Relaxed structures from a DFT study of an O vacancy in amorphous Ga-Zn oxide (Ga:Zn = 1:5)

They can include metastable forms and reference structures, such as a clean host or a free molecule. Learned potentials proposed many of the starting structures, and made any amorphous part.

A periodic cell (Ga12O77Zn60, charge +2), relaxed in HSE06:
149
Lattice="12.4148 0 0 0 12.4148 0 0 0 12.4148" pbc="T T T"
O 12.237 0.758 0.074
Zn 11.048 8.26 0.204
Ga 0.339 11.415 0.342
Zn 9.055 5.943 0.707
O 1.663 4.83 0.939
Zn 10.578 1.407 0.971
O 9.284 7.844 1.025
O 4.596 5.413 1.141
O 10.893 5.097 1.242
Zn 7.715 9.163 1.167
O 0.102 7.906 1.32
O 5.905 8.312 1.355
Zn 5.417 0.44 1.484
Zn 6.834 3.478 1.472
O 9.703 12.129 1.592
O 3.545 1.081 1.652
O 7.535 5.228 1.747
Zn 0.456 6.142 1.763
O 6.819 1.703 1.902
Ga 3.069 5.117 2.112
Zn 5.976 6.459 2.054
O 0.29 11.235 2.187
O 11.323 2.168 2.621
Zn 0.463 9.276 2.55
O 6.042 11.478 2.704
Zn 7.965 11.888 2.734
Ga 11.151 4.029 2.765
Zn 5.313 9.586 2.841
O 2.4 6.58 2.962
Zn 9.421 8.189 2.974
O 8.354 9.913 2.951
Zn 10.765 11.146 2.998
Zn 0.356 0.793 3.205
Ga 3.325 1.938 3.245
O 3.699 3.785 3.282
O 0.214 4.887 3.434
Zn 8.199 4.867 3.627
O 10.907 9.29 3.574
O 3.712 10.358 3.647
Zn 6.762 1.808 3.86
O 1.652 1.986 4.028
O 9.815 3.914 3.992
O 5.242 6.085 3.957
O 8.502 6.777 4.011
O 8.343 0.741 4.202
Zn 10.122 1.564 4.206
O 6.728 3.71 4.197
O 0.971 8.621 4.339
Zn 4.801 11.8 4.299
O 4.737 1.364 4.395
Zn 0.857 6.531 4.432
O 11.432 12.374 4.383
Ga 5.042 4.293 4.509
Zn 3.535 6.902 4.473
O 6.161 8.873 4.532
Zn 1.032 3.719 4.831
Zn 6.722 7.066 4.86
Zn 2.487 9.689 4.884
Zn 7.867 9.79 4.871
Ga 11.713 8.829 5.157
O 11.536 7.022 5.442
O 2.223 5.623 5.619
Zn 9.564 6.928 5.65
Zn 10.478 3.893 5.869
O 3.497 8.224 5.873
Zn 12.401 11.698 5.931
Zn 5.081 9.28 6.082
Zn 8.384 0.652 6.222
O 9.925 2.071 6.157
O 4.557 3.847 6.263
O 8.858 8.632 6.255
O 7.875 11.107 6.313
O 4.936 11.297 6.273
Zn 4.815 1.747 6.397
O 12.354 4.083 6.42
O 1.672 10.658 6.417
O 11.491 9.984 6.561
O 6.745 6.41 6.684
O 9.743 5.405 6.826
O 6.596 1.16 7.049
Zn 2.764 4.462 7.094
Zn 11.934 5.962 7.083
Zn 2.545 7.107 7.095
O 0.111 0.727 7.171
Zn 9.599 10.293 7.225
Zn 3.2 11.468 7.217
O 3.341 1 7.446
Ga 6.432 11.434 7.441
Zn 1.6 1.723 7.533
Zn 8.09 5.171 7.523
Zn 5.383 5.273 7.529
Ga 10.866 1.343 7.582
Zn 7.49 8.07 7.557
Zn 0.702 9.507 7.694
O 0.816 7.489 7.822
O 6.055 9.375 7.774
O 9.681 12.369 7.75
O 3.705 5.957 8.191
O 1.875 3.405 8.446
Zn 6.731 2.365 8.583
O 6.805 4.441 8.679
Zn 12.355 3.881 8.948
O 11.074 2.417 9.057
O 11.637 5.725 9.059
O 3.561 10.969 9.144
O 8.243 7.259 9.228
O 9.511 9.944 9.238
O 6.809 11.704 9.246
Zn 4.917 9.508 9.334
Zn 3.922 0.414 9.421
Zn 8.736 11.866 9.368
O 4.994 2.03 9.537
O 0.617 9.379 9.636
Ga 0.297 7.301 9.677
Zn 3.299 2.941 9.756
Zn 9.951 6.421 9.866
Zn 3.52 6.681 9.979
Zn 7.119 5.933 10.104
O 7.863 2.056 10.159
Zn 8.093 9.049 10.171
Zn 11.181 9.751 10.18
Zn 9.876 1.768 10.404
Zn 2.323 9.981 10.513
O 1.628 6.468 10.633
O 3.688 8.527 10.587
O 2.558 1.327 10.717
O 11.15 7.749 10.709
O 6.285 9.255 10.74
O 9.812 12.357 10.875
O 3.403 4.393 11.016
O 5.455 6.329 10.973
Zn 6.097 1.684 11.131
O 0.365 3.692 11.069
O 8.812 5.404 11.201
Zn 6.46 11.149 11.179
Zn 0.82 1.764 11.279
Zn 8.189 3.589 11.281
Ga 1.71 4.898 11.542
O 5.295 0.086 11.926
Ga 4.961 4.804 11.88
Zn 5.183 8.148 11.9
O 6.263 3.52 11.979
O 1.984 11.14 12.031
Zn 11.209 4.04 12.101
O 8.129 10.378 12.125
O 9.836 2.736 12.152
O 11.279 10.312 12.164
Zn 3.173 0.263 12.311
Ga 9.673 11.315 12.33

A periodic cell (Ga12O77Zn60, charge +2), relaxed in r2SCAN:
149
Lattice="12.4148 0 0 0 12.4148 0 0 0 12.4148" pbc="T T T"
O 9.561 2.653 0.081
Zn 11.179 8.293 0.165
Ga 0.326 11.402 0.339
Zn 9.211 5.889 0.717
Zn 7.729 3.148 0.934
Zn 10.621 1.359 1.057
O 1.652 4.801 1.078
O 4.6 5.598 1.069
O 9.481 7.766 1.102
O 10.988 4.971 1.299
Zn 5.33 0.608 1.377
O 0.159 7.86 1.366
Zn 7.911 9.051 1.433
O 6.191 8.116 1.594
O 9.703 12.062 1.606
O 3.438 0.879 1.686
O 7.786 5.001 1.702
O 6.957 1.579 1.792
Zn 0.296 6.047 1.754
O 6.19 11.194 1.773
Ga 3.133 5.167 2.11
Zn 6.211 6.147 2.055
O 0.655 11.175 2.174
Zn 7.845 12.129 2.445
Zn 0.476 9.239 2.614
Zn 2.7 11.635 2.617
O 11.48 2.062 2.709
Ga 11.232 3.927 2.82
Zn 5.405 9.739 2.902
Zn 9.647 7.996 3.044
O 3.788 3.727 3.084
O 8.477 9.986 3.109
Zn 0.217 0.497 3.207
O 2.571 6.549 3.157
O 3.558 10.11 3.329
Zn 10.225 10.988 3.274
Ga 3.182 2.007 3.637
Zn 8.318 4.765 3.618
O 0.148 4.979 3.561
O 11.008 9.213 3.611
Zn 6.78 1.857 3.784
O 5.395 6.018 3.906
O 1.989 0.598 3.966
O 8.611 6.699 4.037
O 8.332 0.709 4.126
O 9.893 3.727 4.081
Zn 10.119 1.572 4.243
Zn 3.93 7.265 4.245
O 6.882 3.703 4.307
O 4.868 1.663 4.353
Ga 5.129 4.166 4.351
O 1.053 8.669 4.428
O 11.224 12.216 4.394
Zn 1.087 6.644 4.461
O 6.107 8.872 4.603
Zn 6.828 7.047 4.838
Zn 7.832 9.802 4.931
Zn 2.613 9.777 4.98
O 2.155 2.915 5.146
Zn 0.609 4.045 5.172
Ga 11.794 8.807 5.245
O 11.542 7.03 5.559
Zn 9.579 6.939 5.747
O 3.547 8.195 5.853
Zn 12.312 11.62 5.926
Zn 10.153 3.84 6.097
Zn 8.486 0.608 6.155
Zn 1.663 1.371 6.167
O 4.607 3.938 6.158
O 1.632 5.754 6.164
Zn 4.789 1.806 6.274
O 9.903 1.957 6.298
O 8.864 8.685 6.307
Zn 5.162 9.138 6.34
O 7.842 11.138 6.33
O 1.753 10.775 6.423
O 11.498 9.959 6.629
O 4.879 11.036 6.581
Zn 2.705 4.142 6.679
O 6.824 6.494 6.688
O 12.007 3.898 6.788
O 6.601 1.248 6.933
O 0.134 0.732 7.041
O 9.653 5.455 6.954
Zn 12.024 5.91 7.065
Zn 2.592 7.167 7.199
Ga 6.377 11.8 7.229
O 3.263 1.178 7.302
Zn 5.48 5.222 7.279
Zn 9.626 10.299 7.323
Zn 3.217 11.631 7.382
Ga 10.93 1.219 7.72
Zn 7.653 8.11 7.679
Zn 0.771 9.761 7.84
Zn 8.094 5.482 7.912
O 9.679 12.277 7.88
O 4.004 6.166 8.224
O 5.814 8.641 8.174
O 1.153 7.908 8.278
Zn 6.667 2.476 8.45
O 2.037 3.709 8.491
O 6.725 4.461 8.708
Zn 12.407 3.792 8.827
O 11.708 5.739 8.997
Zn 3.081 2.152 9.123
O 6.579 11.581 9.069
Zn 5.4 7.099 9.244
O 9.357 9.905 9.336
O 3.659 11.137 9.298
O 11.235 2.115 9.354
O 8.254 7.237 9.358
Zn 5.235 10 9.401
O 0.343 10.688 9.444
Zn 8.54 11.769 9.413
O 5.02 1.986 9.498
Zn 2.967 5.162 9.458
Ga 0.413 7.063 9.747
Zn 4.887 0.114 9.869
Zn 10.027 6.542 9.871
O 7.89 2.358 9.99
Zn 11.172 9.893 10.079
Zn 1.927 11.382 10.206
Zn 8.025 8.951 10.438
O 2.132 1.108 10.524
Zn 7.768 4.323 10.49
Zn 9.631 1.841 10.619
O 11.382 7.9 10.623
O 1.714 6.172 10.658
Zn 0.256 1.656 10.791
O 5.432 6.425 10.989
O 6.043 9.336 11.042
O 9.335 12.411 11.018
Zn 6.281 1.928 11.115
O 0.178 3.663 11.11
O 3.383 4.104 11.125
O 9.366 5.232 11.216
Ga 1.654 4.617 11.694
O 5.527 0.234 11.77
Ga 4.916 4.842 11.836
O 6.399 3.733 11.877
Zn 10.86 4.057 11.928
O 2.034 11.264 12.143
Zn 5.609 7.849 12.22
O 8.265 10.049 12.196
O 11.286 10.307 12.181
Zn 6.412 10.929 12.195
Zn 2.777 0.678 12.305
Ga 9.665 11.252 12.348
O 12.12 0.696 12.396

A periodic cell (Ga12O77Zn60, charge +2), relaxed in HSE06:
149
Lattice="12.4148 0 0 0 12.4148 0 0 0 12.4148" pbc="T T T"
O 9.559 2.649 0.091
Zn 11.177 8.293 0.182
Ga 0.301 11.373 0.305
Zn 9.215 5.885 0.737
Zn 7.724 3.15 0.949
Zn 10.613 1.342 1.054
O 1.655 4.788 1.072
O 4.598 5.479 1.099
O 9.479 7.757 1.108
Zn 5.386 0.565 1.274
O 10.995 4.968 1.314
O 3.525 0.705 1.442
O 0.176 7.85 1.351
Zn 7.889 9.042 1.438
O 6.177 8.078 1.569
O 9.699 12.041 1.597
O 7.792 4.993 1.713
Zn 0.303 6.04 1.743
O 6.26 11.145 1.749
O 6.952 1.575 1.798
Zn 6.196 6.121 2.049
Ga 3.112 5.138 2.135
O 0.638 11.161 2.126
Zn 7.858 12.143 2.442
Zn 2.765 11.672 2.524
Zn 0.511 9.239 2.586
O 11.457 2.072 2.69
Ga 11.241 3.925 2.829
Zn 5.4 9.758 2.894
Zn 9.639 8.02 3.045
Zn 0.23 0.51 3.141
O 2.566 6.559 3.133
O 8.513 9.944 3.113
O 3.689 3.755 3.226
O 3.554 10.123 3.299
Zn 10.265 10.984 3.257
Zn 8.329 4.766 3.628
O 0.165 4.966 3.567
O 11.034 9.213 3.585
O 2.018 0.662 3.737
Zn 6.743 1.862 3.776
Ga 3.105 2.087 3.906
O 5.393 6.02 3.911
O 8.614 6.704 4.041
O 8.323 0.731 4.118
O 9.911 3.736 4.094
Zn 10.127 1.564 4.242
Zn 3.93 7.279 4.213
O 6.874 3.709 4.287
O 4.843 1.72 4.432
Ga 5.133 4.176 4.377
O 1.06 8.682 4.415
O 11.261 12.239 4.369
Zn 1.093 6.67 4.453
O 6.106 8.876 4.594
Zn 6.829 7.053 4.828
Zn 7.836 9.795 4.921
Zn 2.615 9.802 4.951
Zn 0.619 4.097 5.202
Ga 11.803 8.833 5.218
O 2.099 2.88 5.349
O 11.545 7.064 5.565
Zn 9.579 6.955 5.743
O 3.54 8.204 5.826
Zn 12.384 11.691 5.894
Zn 8.464 0.622 6.138
Zn 10.161 3.823 6.103
O 4.627 3.967 6.185
O 1.629 5.78 6.154
O 9.895 1.949 6.313
O 8.861 8.694 6.315
Zn 5.149 9.145 6.323
O 7.839 11.149 6.294
Zn 4.795 1.834 6.352
O 1.763 10.799 6.404
O 11.506 10.009 6.572
O 4.881 11.045 6.557
Zn 2.76 4.267 6.712
O 6.852 6.504 6.68
Zn 1.571 1.694 6.76
O 12.016 3.891 6.818
O 9.681 5.458 6.942
O 6.606 1.245 6.956
O 0.069 0.714 7.145
Zn 11.944 5.908 7.065
Zn 2.583 7.207 7.185
Ga 6.383 11.791 7.202
Zn 5.527 5.237 7.295
Zn 9.643 10.311 7.304
O 3.31 1.197 7.426
Zn 3.226 11.655 7.355
Zn 7.638 8.127 7.679
Ga 10.858 1.209 7.77
Zn 0.741 9.772 7.794
Zn 8.129 5.538 7.927
O 9.621 12.276 7.893
O 3.981 6.14 8.2
O 5.785 8.615 8.164
O 1.182 7.941 8.305
Zn 6.707 2.49 8.458
O 2.03 3.674 8.481
O 6.768 4.473 8.698
Zn 12.372 3.816 8.872
O 11.719 5.76 9.004
O 6.573 11.54 9.028
Zn 3.15 2.214 9.26
Zn 5.341 7.097 9.255
O 8.275 7.215 9.339
O 9.347 9.884 9.316
O 3.67 11.142 9.28
O 11.2 2.124 9.377
Zn 5.228 9.989 9.384
O 0.292 10.689 9.387
Zn 8.519 11.732 9.421
O 5.073 1.993 9.532
Zn 2.94 5.17 9.458
Ga 0.426 7.08 9.748
Zn 4.933 0.105 9.839
Zn 10.047 6.549 9.908
O 7.932 2.384 9.979
Zn 11.162 9.873 10.077
Zn 1.905 11.321 10.127
Zn 8.034 8.92 10.427
O 2.09 1.083 10.472
Zn 7.779 4.329 10.497
O 11.398 7.895 10.632
Zn 9.626 1.81 10.652
O 1.703 6.154 10.659
Zn 0.238 1.639 10.788
O 5.345 6.408 10.998
O 6.048 9.296 11.011
O 9.267 12.391 11.039
Zn 6.355 1.914 11.107
O 0.172 3.658 11.11
O 3.368 4.077 11.101
O 9.375 5.238 11.231
O 5.676 0.188 11.691
Ga 1.65 4.599 11.695
Ga 4.902 4.8 11.838
O 6.408 3.728 11.87
Zn 10.854 4.053 11.952
O 1.961 11.165 12.042
Zn 2.759 0.565 12.186
Zn 5.567 7.848 12.206
O 8.281 9.994 12.181
O 11.254 10.291 12.159
Zn 6.461 10.887 12.16
Ga 9.647 11.229 12.346
O 12.084 0.663 12.368

A periodic cell (Ga12O77Zn60), relaxed in r2SCAN:
149
Lattice="12.4148 0 0 0 12.4148 0 0 0 12.4148" pbc="T T T"
Zn 11.049 8.303 0.258
Ga 0.388 11.435 0.278
Zn 9.147 6.026 0.752
Zn 10.711 1.439 0.956
O 1.63 4.853 0.965
O 9.277 7.924 1.053
Zn 5.386 0.272 1.243
O 4.609 5.314 1.162
O 10.945 5.067 1.335
O 5.952 8.242 1.349
Zn 7.576 9.45 1.265
O 3.528 0.557 1.422
O 0.098 7.882 1.38
Zn 6.814 3.339 1.61
O 7.635 5.16 1.626
O 9.735 12.185 1.581
Zn 0.305 6.073 1.708
O 6.794 1.459 1.917
Zn 6.091 6.394 1.923
O 6.339 11.071 1.851
Ga 3.051 5.054 2.12
O 0.634 11.201 2.123
Zn 7.871 12.17 2.506
Zn 0.416 9.296 2.586
Zn 2.714 11.687 2.561
O 11.391 2.125 2.691
Ga 11.2 3.987 2.845
Zn 5.298 9.754 2.824
O 2.549 6.561 3.032
Zn 9.423 8.199 2.976
Zn 0.213 0.601 3.147
O 8.522 10.071 3.092
Zn 10.277 11.07 3.248
O 3.612 3.723 3.292
O 3.463 10.079 3.293
Zn 8.265 4.867 3.517
O 0.229 4.886 3.55
O 10.966 9.25 3.565
O 1.989 0.679 3.774
O 6.694 3.688 3.756
O 5.384 6.146 3.82
Zn 6.612 1.707 3.932
O 8.555 6.761 3.992
Ga 3.072 2.089 4.136
O 9.816 3.848 4.054
O 8.294 0.756 4.224
Zn 3.858 7.305 4.152
Zn 10.078 1.635 4.273
Zn 1.048 6.605 4.335
Ga 5.073 4.324 4.354
O 0.963 8.596 4.396
O 11.262 12.291 4.379
O 6.156 8.989 4.481
O 4.798 1.609 4.59
Zn 6.783 7.163 4.784
Zn 2.499 9.72 4.894
Zn 7.907 9.83 4.925
Ga 11.675 8.762 5.194
Zn 0.667 4.036 5.269
O 11.428 6.984 5.531
O 2.125 2.845 5.554
Zn 9.529 6.725 5.738
O 3.613 8.263 5.781
Zn 0.007 11.711 5.872
O 1.711 5.745 5.98
Zn 10.026 4.062 6.112
O 4.68 4.282 6.119
Zn 5.151 9.405 6.102
O 8.951 8.572 6.243
Zn 8.454 0.63 6.276
O 9.917 2.106 6.259
Zn 4.922 1.037 6.394
O 1.715 10.656 6.404
O 7.965 11.067 6.4
O 4.993 11.336 6.5
O 6.824 6.584 6.634
O 11.541 9.992 6.554
O 11.856 4.159 6.754
Zn 2.879 4.342 6.858
O 0.191 0.751 7.07
O 6.732 1.117 7.141
Zn 8.15 5.179 7.136
Zn 12.304 6.115 7.066
Zn 2.676 7.142 7.06
Zn 1.736 1.812 7.217
Zn 9.687 10.265 7.24
Zn 5.42 5.492 7.428
Zn 3.186 11.388 7.357
O 3.388 0.904 7.572
Ga 10.988 1.348 7.614
Zn 7.635 8.113 7.629
Ga 6.535 11.349 7.573
Zn 0.734 9.565 7.721
O 6.131 9.332 7.816
O 9.828 12.338 7.755
O 0.987 7.622 7.907
O 3.782 6.053 8.215
O 1.871 3.488 8.349
Zn 6.719 2.512 8.493
O 6.904 4.537 8.473
Zn 12.358 3.957 8.81
O 11.658 5.867 8.989
O 11.354 2.216 9.248
O 9.579 9.897 9.235
O 3.647 10.931 9.238
O 8.283 7.264 9.344
O 6.977 11.669 9.32
Zn 4.968 9.445 9.372
Zn 8.877 11.838 9.359
Zn 3.978 0.45 9.476
O 5.007 2.163 9.507
Zn 3.239 2.981 9.628
Ga 0.34 7.355 9.717
O 0.638 9.448 9.67
Zn 6.993 5.94 9.839
Zn 10.01 6.463 9.88
Zn 3.497 6.636 10.004
O 7.917 2.255 10.092
Zn 11.221 9.776 10.219
Zn 8.198 9.054 10.324
Zn 9.829 1.821 10.426
O 2.387 1.369 10.532
Zn 2.393 9.916 10.512
O 3.746 8.462 10.632
O 1.631 6.482 10.697
Zn 0.492 1.767 10.824
O 11.193 7.793 10.774
O 6.333 9.217 10.769
O 9.89 12.386 10.87
Zn 6.205 1.713 11.011
O 0.25 3.792 11.024
O 3.38 4.364 11.026
O 5.532 6.238 11.001
Zn 6.509 11.115 11.197
O 9.307 5.279 11.313
Zn 8.194 3.689 11.41
Ga 1.663 4.856 11.549
O 5.335 0.13 11.636
Zn 11.009 4.211 11.949
Ga 4.964 4.714 11.89
Zn 5.251 8.093 11.932
O 1.994 11.093 11.943
O 8.261 10.318 12.047
Zn 3.011 0.372 12.053
O 6.303 3.455 12.072
O 9.814 2.699 12.219
O 11.319 10.325 12.206
Ga 9.734 11.355 12.337
O 12.299 0.776 12.394

A periodic cell (Ga12O77Zn60), relaxed in HSE06:
149
Lattice="12.4148 0 0 0 12.4148 0 0 0 12.4148" pbc="T T T"
Zn 11.064 8.299 0.254
Ga 0.389 11.431 0.279
Zn 9.146 6.019 0.745
Zn 10.709 1.433 0.955
O 1.643 4.854 0.962
O 9.296 7.911 1.044
Zn 5.395 0.277 1.248
O 4.615 5.304 1.17
O 10.95 5.056 1.332
Zn 7.565 9.47 1.273
O 3.538 0.551 1.426
O 0.114 7.871 1.368
O 5.951 8.249 1.351
Zn 6.783 3.354 1.619
O 7.636 5.165 1.629
O 9.734 12.179 1.573
Zn 0.306 6.061 1.704
O 6.793 1.472 1.924
Zn 6.091 6.402 1.924
O 6.347 11.08 1.871
Ga 3.055 5.054 2.12
O 0.636 11.194 2.117
Zn 7.877 12.19 2.503
Zn 0.428 9.281 2.576
Zn 2.713 11.696 2.568
O 11.387 2.128 2.688
Ga 11.198 3.984 2.841
Zn 5.297 9.769 2.837
O 2.552 6.552 3.036
Zn 9.425 8.2 2.959
Zn 0.215 0.602 3.141
O 8.531 10.064 3.095
Zn 10.288 11.06 3.237
O 3.617 3.725 3.292
O 3.463 10.089 3.303
O 0.219 4.891 3.546
Zn 8.268 4.872 3.517
O 10.975 9.243 3.554
O 1.989 0.701 3.761
O 6.686 3.7 3.753
O 5.386 6.152 3.821
Zn 6.611 1.721 3.93
O 9.818 3.852 4.044
O 8.55 6.769 3.987
Ga 3.078 2.096 4.139
O 8.29 0.759 4.225
Zn 3.859 7.3 4.155
Zn 10.079 1.622 4.274
Zn 1.052 6.602 4.338
Ga 5.071 4.334 4.351
O 0.962 8.591 4.39
O 11.271 12.285 4.369
O 6.158 8.992 4.489
O 4.795 1.609 4.592
Zn 6.785 7.166 4.789
Zn 2.494 9.711 4.9
Zn 7.905 9.835 4.926
Ga 11.679 8.76 5.18
Zn 0.669 4.047 5.265
O 2.122 2.85 5.546
O 11.424 6.993 5.534
Zn 9.524 6.747 5.725
O 3.61 8.261 5.781
Zn 12.413 11.712 5.883
O 1.709 5.745 5.981
Zn 10.038 4.048 6.099
O 4.672 4.293 6.109
Zn 5.154 9.394 6.11
O 8.941 8.578 6.247
Zn 8.449 0.631 6.28
O 9.923 2.095 6.255
Zn 4.928 1.019 6.39
O 1.714 10.652 6.409
O 7.966 11.069 6.403
O 11.54 9.984 6.54
O 4.996 11.328 6.509
O 6.82 6.585 6.636
O 11.861 4.163 6.75
Zn 2.873 4.339 6.851
O 0.187 0.755 7.071
O 6.732 1.123 7.141
Zn 8.136 5.17 7.142
Zn 12.294 6.118 7.065
Zn 2.672 7.137 7.063
Zn 1.735 1.815 7.207
Zn 9.689 10.258 7.24
Zn 5.415 5.488 7.423
Zn 3.186 11.386 7.357
O 3.382 0.899 7.559
Ga 10.986 1.346 7.615
Zn 7.629 8.107 7.631
Ga 6.539 11.335 7.572
Zn 0.723 9.557 7.714
O 6.129 9.331 7.822
O 9.832 12.337 7.755
O 0.984 7.618 7.909
O 3.789 6.07 8.217
O 1.877 3.484 8.349
Zn 6.715 2.51 8.502
O 6.89 4.544 8.483
Zn 12.355 3.949 8.8
O 11.657 5.863 8.989
O 11.339 2.223 9.238
O 9.579 9.89 9.237
O 3.641 10.934 9.239
O 6.983 11.662 9.311
O 8.28 7.269 9.351
Zn 4.967 9.458 9.382
Zn 8.886 11.823 9.354
Zn 3.956 0.459 9.457
O 5 2.161 9.502
Zn 3.236 2.986 9.644
Ga 0.338 7.346 9.712
O 0.635 9.442 9.661
Zn 6.989 5.949 9.841
Zn 10.01 6.462 9.885
Zn 3.493 6.64 10.007
O 7.913 2.255 10.096
Zn 11.225 9.767 10.221
Zn 8.192 9.054 10.332
Zn 9.826 1.815 10.423
O 2.401 1.368 10.547
Zn 2.386 9.912 10.508
O 3.743 8.462 10.632
O 1.625 6.477 10.694
O 11.2 7.788 10.768
O 6.326 9.232 10.777
Zn 0.514 1.774 10.856
O 9.876 12.385 10.876
Zn 6.188 1.729 11.011
O 0.259 3.789 11.034
O 3.384 4.373 11.032
O 5.536 6.243 11.013
Zn 6.52 11.129 11.188
O 9.302 5.27 11.309
Zn 8.199 3.669 11.425
Ga 1.666 4.859 11.55
O 5.346 0.137 11.647
Zn 11.007 4.207 11.947
Ga 4.965 4.725 11.895
Zn 5.245 8.104 11.932
O 1.987 11.089 11.94
Zn 3.034 0.343 12.055
O 6.299 3.466 12.077
O 8.264 10.317 12.051
O 9.822 2.694 12.214
O 11.32 10.328 12.202
Ga 9.735 11.349 12.334
O 12.297 0.766 12.398

A periodic cell (Ga12O77Zn60), relaxed in r2SCAN:
149
Lattice="12.4148 0 0 0 12.4148 0 0 0 12.4148" pbc="T T T"
Zn 11.038 8.288 0.279
Ga 0.386 11.431 0.281
Zn 9.075 6.022 0.7
Zn 10.698 1.411 0.954
O 1.623 4.837 0.975
O 9.266 7.907 1.064
O 4.599 5.307 1.167
Zn 5.383 0.257 1.259
O 10.92 5.078 1.322
Zn 7.572 9.435 1.269
O 3.525 0.549 1.431
O 0.096 7.883 1.394
O 5.951 8.227 1.358
Zn 6.772 3.325 1.648
O 7.615 5.143 1.648
O 9.728 12.18 1.588
Zn 0.333 6.084 1.739
O 6.79 1.438 1.941
Zn 6.075 6.384 1.944
O 6.333 11.051 1.854
Ga 3.052 5.039 2.134
O 0.628 11.204 2.128
Zn 7.861 12.149 2.525
Zn 0.405 9.302 2.598
Zn 2.709 11.685 2.574
O 11.374 2.135 2.679
Zn 5.291 9.735 2.828
Ga 11.176 3.997 2.856
O 2.526 6.547 3.038
Zn 9.409 8.188 2.986
Zn 0.206 0.608 3.148
O 8.517 10.071 3.101
O 3.614 3.718 3.314
O 3.458 10.077 3.303
Zn 10.27 11.068 3.263
Zn 8.249 4.867 3.531
O 0.208 4.894 3.55
O 10.954 9.244 3.573
O 1.98 0.681 3.783
O 6.685 3.675 3.773
O 5.366 6.131 3.838
Zn 6.611 1.691 3.956
O 8.543 6.756 4.009
O 9.804 3.85 4.068
O 8.296 0.745 4.239
Ga 3.072 2.082 4.153
Zn 3.834 7.278 4.172
Zn 10.072 1.634 4.282
Ga 5.072 4.309 4.394
Zn 1.029 6.612 4.357
O 0.949 8.6 4.406
O 11.262 12.294 4.383
O 6.156 8.979 4.487
O 4.795 1.605 4.61
Zn 6.765 7.149 4.804
Zn 2.493 9.714 4.902
Zn 7.906 9.819 4.939
Ga 11.658 8.76 5.206
Zn 0.674 4.043 5.273
O 11.424 6.979 5.541
O 2.127 2.85 5.566
Zn 9.519 6.72 5.753
O 3.604 8.257 5.79
Zn 0.009 11.704 5.877
O 1.714 5.739 5.983
Zn 10.021 4.066 6.13
Zn 5.143 9.404 6.1
O 4.701 4.268 6.163
O 8.953 8.573 6.245
Zn 8.454 0.629 6.294
O 9.923 2.108 6.266
Zn 4.933 1.044 6.42
O 1.711 10.646 6.417
O 7.97 11.065 6.411
O 4.999 11.338 6.504
O 6.821 6.561 6.644
O 11.537 9.99 6.567
O 11.858 4.16 6.76
Zn 2.893 4.346 6.882
O 0.195 0.747 7.071
Zn 12.297 6.109 7.079
Zn 2.678 7.133 7.075
O 6.741 1.13 7.158
Zn 1.74 1.809 7.22
Zn 8.162 5.187 7.189
Zn 9.682 10.259 7.26
Zn 3.19 11.377 7.358
Zn 5.45 5.463 7.51
O 3.385 0.893 7.577
Ga 10.994 1.345 7.615
Zn 7.623 8.095 7.629
Ga 6.537 11.33 7.584
Zn 0.73 9.55 7.732
O 6.126 9.326 7.812
O 9.825 12.348 7.774
O 0.98 7.603 7.917
O 3.774 6.027 8.218
O 1.875 3.478 8.362
Zn 6.735 2.528 8.51
O 6.938 4.544 8.537
Zn 12.371 3.948 8.81
O 11.661 5.843 9.018
O 3.649 10.912 9.24
O 11.375 2.205 9.256
O 8.32 7.298 9.306
O 9.598 9.918 9.255
O 6.978 11.655 9.33
Zn 4.973 9.423 9.375
Zn 8.877 11.847 9.382
Zn 3.982 0.432 9.474
O 5.014 2.146 9.506
Zn 3.25 2.966 9.634
Ga 0.35 7.338 9.736
O 0.642 9.42 9.685
Zn 10.014 6.45 9.889
Zn 7.204 5.876 10.034
Zn 3.536 6.616 10.011
O 7.916 2.214 10.119
Zn 11.229 9.751 10.237
Zn 8.203 9.047 10.31
Zn 9.836 1.826 10.408
O 2.402 1.347 10.533
Zn 2.403 9.895 10.52
O 3.757 8.444 10.636
O 1.653 6.472 10.705
Zn 0.51 1.726 10.8
O 11.198 7.762 10.8
O 6.34 9.203 10.77
O 9.875 12.405 10.905
Zn 6.189 1.684 11.019
O 0.297 3.768 11.03
O 3.402 4.352 11.029
O 5.567 6.218 11.003
O 8.941 5.384 11.228
Zn 6.503 11.095 11.205
Zn 8.178 3.623 11.462
O 5.316 0.102 11.646
Ga 1.699 4.854 11.558
Ga 4.985 4.709 11.898
Zn 5.276 8.057 11.927
O 1.988 11.082 11.941
Zn 3.034 0.343 12.053
O 6.277 3.406 12.112
Zn 11.173 4.098 12.092
O 8.26 10.302 12.052
O 9.845 2.735 12.208
O 11.317 10.315 12.216
Ga 9.727 11.338 12.346
O 12.294 0.773 12.39
